Relaxed structures from a DFT study of Fe on Ti's site in TiO2 (I41/amd)

They can include metastable forms, forms that only their symmetry keeps from distorting, and reference structures, such as a clean host or a free molecule. Many lattices were held, and may come from another functional. Learned potentials proposed many of the starting structures, and made any amorphous part.

A supercell with the defect (1 Fe, 108 O and 53 Ti atoms, charge +2, net moment 4 μB), relaxed in HSE06:
162
Lattice="-3.7775 7.5551 9.5809 -7.5551 3.7775 -9.5809 -13.2214 -1.8888 4.7904" pbc="T T T"
O -11.284 2.836 -6.46
O -7.553 2.953 -6.5
O -15.089 2.837 -6.413
Ti -13.234 2.839 -5.997
Ti -9.468 2.843 -5.996
Ti -5.642 2.839 -5.988
O -13.197 4.72 -5.573
O -9.451 4.729 -5.568
O -17.028 2.827 -4.01
O -13.215 2.833 -4.028
O -9.438 2.834 -4.038
O -5.677 2.834 -4.041
O -9.455 6.612 -3.997
Ti -16.997 4.719 -3.586
Ti -13.226 4.725 -3.597
Ti -9.431 4.737 -3.59
O -15.104 4.706 -3.175
O -11.33 4.711 -3.156
O -7.559 4.717 -3.174
O -17.041 0.94 -1.67
O -13.235 0.94 -1.63
O -9.448 0.947 -1.623
O -1.886 0.911 -1.607
O -5.67 0.951 -1.624
O -20.776 4.736 -1.595
O -16.99 4.725 -1.612
O -13.212 4.739 -1.609
O -9.449 4.743 -1.608
O -5.666 4.716 -1.62
O -13.225 8.519 -1.601
O -9.435 8.52 -1.6
Ti -11.335 8.478 -1.265
Ti -15.095 0.943 -1.202
Ti -11.328 0.925 -1.214
Ti -7.549 0.948 -1.191
Ti -3.776 0.955 -1.199
Ti -18.875 4.72 -1.19
Ti -15.107 4.718 -1.194
Ti -11.334 4.684 -1.214
Ti -7.554 4.72 -1.193
O -18.875 2.836 -0.784
O -15.121 2.824 -0.783
O -11.336 2.834 -0.779
O -7.56 2.836 -0.777
O -3.779 2.83 -0.778
O -18.879 6.613 -0.776
O -15.109 6.607 -0.782
O -7.543 6.61 -0.782
O -11.331 6.681 -0.687
O -11.334 10.354 -0.613
O -15.099 0.938 0.766
O -11.342 0.929 0.776
O -7.554 0.945 0.777
O -3.753 0.942 0.776
O -18.883 4.719 0.785
O -15.083 4.717 0.781
O -11.335 4.687 0.804
O -7.573 4.725 0.784
O -15.105 8.498 0.771
O -11.33 8.595 1.061
Ti -18.883 2.842 1.198
Ti -15.112 2.825 1.197
Ti -11.328 2.754 1.225
Ti -7.554 2.834 1.2
Ti -3.779 2.837 1.198
Ti -22.62 6.607 1.199
Ti -18.862 6.613 1.193
Ti -15.101 6.608 1.191
Ti -7.553 6.611 1.196
Ti -15.147 10.388 1.151
Fe -11.328 10.489 1.245
Ti -11.325 6.449 1.259
O -13.131 10.347 1.548
O -16.996 2.828 1.613
O -13.221 2.814 1.635
O -9.448 2.82 1.624
O -5.666 2.831 1.614
O -20.772 6.604 1.611
O -16.987 6.611 1.606
O -13.202 6.66 1.612
O -9.458 6.659 1.612
O -11.334 -0.981 3.188
O -15.108 2.803 3.179
O -11.338 2.795 3.186
O -7.552 2.825 3.176
O -3.781 2.844 3.176
O -11.333 6.519 3.207
O -18.874 6.61 3.168
O -15.097 6.601 3.167
O -7.562 6.606 3.171
Ti -13.229 -0.939 3.607
Ti -9.453 -0.933 3.595
Ti -17.002 2.832 3.593
Ti -13.232 2.842 3.594
Ti -9.435 2.835 3.6
Ti -5.666 2.834 3.591
Ti -1.905 2.833 3.593
Ti -20.765 6.602 3.593
Ti -16.994 6.604 3.589
Ti -13.226 6.624 3.597
Ti -9.437 6.619 3.608
Ti -5.667 6.611 3.588
O -9.431 0.937 4.016
O -16.989 4.718 4.007
O -13.237 4.697 4.017
O -9.434 4.712 4.015
O -5.673 4.723 4.019
O -20.738 8.5 3.998
O -16.967 8.505 3.997
O -13.171 8.504 3.995
O -9.491 8.505 3.997
O -13.225 0.889 4.073
O -13.223 -1.001 5.639
O -17.002 2.833 5.568
O -13.221 2.827 5.597
O -9.448 2.828 5.577
O -5.661 2.832 5.573
O -20.78 6.611 5.562
O -17.003 6.613 5.559
O -13.235 6.616 5.563
O -9.43 6.618 5.568
O -5.663 6.612 5.57
Ti -20.725 8.498 5.944
Ti -13.217 1.017 6.042
Ti -17.005 4.721 5.982
Ti -13.225 4.75 5.996
Ti -9.461 4.712 5.983
Ti -5.706 4.722 5.981
Ti -16.976 8.501 5.965
Ti -13.201 8.514 5.985
Ti -9.446 8.498 5.988
O -22.758 8.455 6.332
O -15.111 0.947 6.42
O -11.33 0.942 6.418
O -18.893 4.726 6.403
O -15.114 4.723 6.408
O -11.337 4.733 6.399
O -7.555 4.715 6.401
O -3.777 4.725 6.446
O -18.896 8.505 6.381
O -15.11 8.503 6.402
O -11.334 8.501 6.403
O -7.552 8.518 6.402
O -17.005 4.719 7.962
O -13.223 4.723 7.962
O -9.447 4.716 7.958
Ti -15.118 4.716 8.373
Ti -11.332 4.719 8.385
Ti -7.564 4.713 8.384
O -15.111 2.836 8.815
O -18.904 6.611 8.797
O -15.118 6.607 8.804
O -11.335 6.612 8.801
O -7.581 6.611 8.788
O -15.113 4.72 10.367
O -11.333 4.725 10.361
Ti -18.897 6.602 10.778
Ti -15.113 6.576 10.787
Ti -11.347 6.611 10.768
O -16.999 6.594 11.233
O -13.223 6.618 11.201
O -9.429 6.615 11.174

A supercell with the defect (1 Fe, 108 O and 53 Ti atoms, charge +2, net moment 2 μB), relaxed in HSE06:
162
Lattice="-3.7775 7.5551 9.5809 -7.5551 3.7775 -9.5809 -13.2214 -1.8888 4.7904" pbc="T T T"
O -15.107 2.82 -6.412
O -11.333 2.831 -6.404
O -7.556 2.833 -6.414
Ti -13.22 2.833 -5.982
Ti -9.448 2.838 -5.989
Ti -5.677 2.933 -6.038
O -13.237 4.725 -5.571
O -9.443 4.722 -5.572
O -5.668 2.781 -4.074
O -16.992 2.844 -4.009
O -13.223 2.837 -4.008
O -9.447 2.834 -4.011
O -9.437 6.609 -4.014
Ti -16.991 4.685 -3.574
Ti -13.216 4.722 -3.595
Ti -9.444 4.723 -3.6
O -11.331 4.729 -3.169
O -7.55 4.706 -3.18
O -15.111 4.75 -3.178
O -5.667 0.923 -1.659
O -17.001 0.938 -1.62
O -13.223 0.941 -1.606
O -9.437 0.959 -1.613
O -1.896 0.955 -1.616
O -20.775 4.722 -1.625
O -16.998 4.724 -1.634
O -13.22 4.731 -1.611
O -9.438 4.723 -1.619
O -5.668 4.732 -1.631
O -13.217 8.481 -1.607
O -9.436 8.495 -1.608
Ti -11.34 0.942 -1.192
Ti -7.565 0.938 -1.203
Ti -3.769 0.942 -1.2
Ti -15.108 0.955 -1.192
Ti -15.096 4.731 -1.194
Ti -11.326 4.727 -1.198
Ti -7.566 4.712 -1.203
Ti -18.899 4.769 -1.217
Ti -11.313 8.508 -1.189
O -18.887 2.838 -0.805
O -15.116 2.84 -0.777
O -11.34 2.842 -0.776
O -7.529 2.834 -0.785
O -3.79 2.831 -0.784
O -18.884 6.61 -0.782
O -15.117 6.612 -0.767
O -7.558 6.606 -0.754
O -11.34 10.388 -0.784
O -11.316 6.612 -0.749
O -15.109 0.949 0.783
O -11.351 0.941 0.777
O -7.534 0.933 0.766
O -3.789 0.942 0.77
O -18.882 4.709 0.771
O -15.097 4.729 0.786
O -11.286 4.73 0.794
O -7.605 4.722 0.787
O -15.088 8.495 0.781
O -11.336 8.506 0.787
Ti -18.884 2.848 1.205
Ti -15.11 2.834 1.2
Ti -11.338 2.843 1.182
Ti -7.545 2.837 1.185
Ti -3.78 2.828 1.195
Ti -22.665 6.605 1.192
Ti -18.888 6.614 1.206
Ti -15.125 6.608 1.207
Ti -11.359 6.613 1.209
Ti -7.527 6.603 1.219
Ti -15.113 10.389 1.201
Ti -11.347 10.388 1.19
O -9.443 2.739 1.581
O -17.003 2.818 1.611
O -13.217 2.835 1.62
O -5.675 2.828 1.62
O -20.769 6.601 1.621
O -16.985 6.61 1.626
O -13.226 10.4 1.615
O -13.182 6.609 1.665
O -9.446 6.721 1.719
O -11.331 -0.959 3.174
O -15.113 2.84 3.176
O -3.782 2.831 3.173
O -11.317 2.89 3.178
O -7.57 2.884 3.175
O -18.882 6.601 3.174
O -15.1 6.611 3.196
O -11.257 6.579 3.237
O -7.629 6.574 3.233
Ti -9.446 2.67 3.522
Ti -9.445 -1.017 3.571
Ti -13.216 -0.938 3.589
Ti -17 2.83 3.596
Ti -13.226 2.841 3.59
Ti -5.664 2.837 3.594
Ti -1.894 2.833 3.588
Ti -20.781 6.584 3.597
Ti -17.012 6.611 3.616
Ti -13.258 6.621 3.639
Ti -5.649 6.619 3.643
Fe -9.453 6.732 3.552
O -9.443 4.799 3.735
O -9.446 8.435 3.922
O -9.442 0.912 3.987
O -13.202 0.953 4.001
O -17 4.72 4.027
O -13.22 4.725 4.02
O -5.664 4.721 4.022
O -20.767 8.486 4.014
O -16.995 8.495 4.022
O -13.205 8.5 4.014
O -9.445 6.575 5.398
O -9.44 2.904 5.48
O -13.225 -0.936 5.562
O -17.024 2.831 5.572
O -13.236 2.836 5.57
O -5.661 2.833 5.572
O -20.769 6.609 5.58
O -17.023 6.604 5.582
O -13.254 6.611 5.583
O -5.647 6.611 5.583
Ti -13.228 0.941 5.979
Ti -16.989 4.714 5.995
Ti -13.226 4.71 5.982
Ti -5.653 4.708 5.986
Ti -20.762 8.479 6.005
Ti -16.993 8.503 5.994
Ti -13.221 8.511 5.993
Ti -9.442 8.505 5.988
Ti -9.436 4.689 6.062
O -15.116 0.946 6.401
O -11.326 0.979 6.394
O -15.133 4.715 6.416
O -11.342 4.744 6.391
O -7.549 4.744 6.396
O -3.77 4.716 6.417
O -22.665 8.525 6.389
O -18.885 8.511 6.412
O -15.114 8.502 6.413
O -11.33 8.467 6.391
O -7.561 8.469 6.39
O -18.93 4.712 6.455
O -9.445 4.712 7.93
O -17.016 4.725 7.988
O -13.228 4.709 7.968
Ti -15.122 4.722 8.4
Ti -11.375 4.739 8.386
Ti -7.508 4.726 8.394
O -15.115 2.83 8.803
O -18.907 6.613 8.806
O -15.103 6.609 8.798
O -11.331 6.603 8.791
O -7.559 6.604 8.799
O -15.113 4.719 10.359
O -11.331 4.714 10.351
Ti -18.888 6.621 10.782
Ti -15.116 6.618 10.776
Ti -11.321 6.616 10.784
O -17 6.613 11.198
O -13.219 6.602 11.196
O -9.441 6.599 11.198
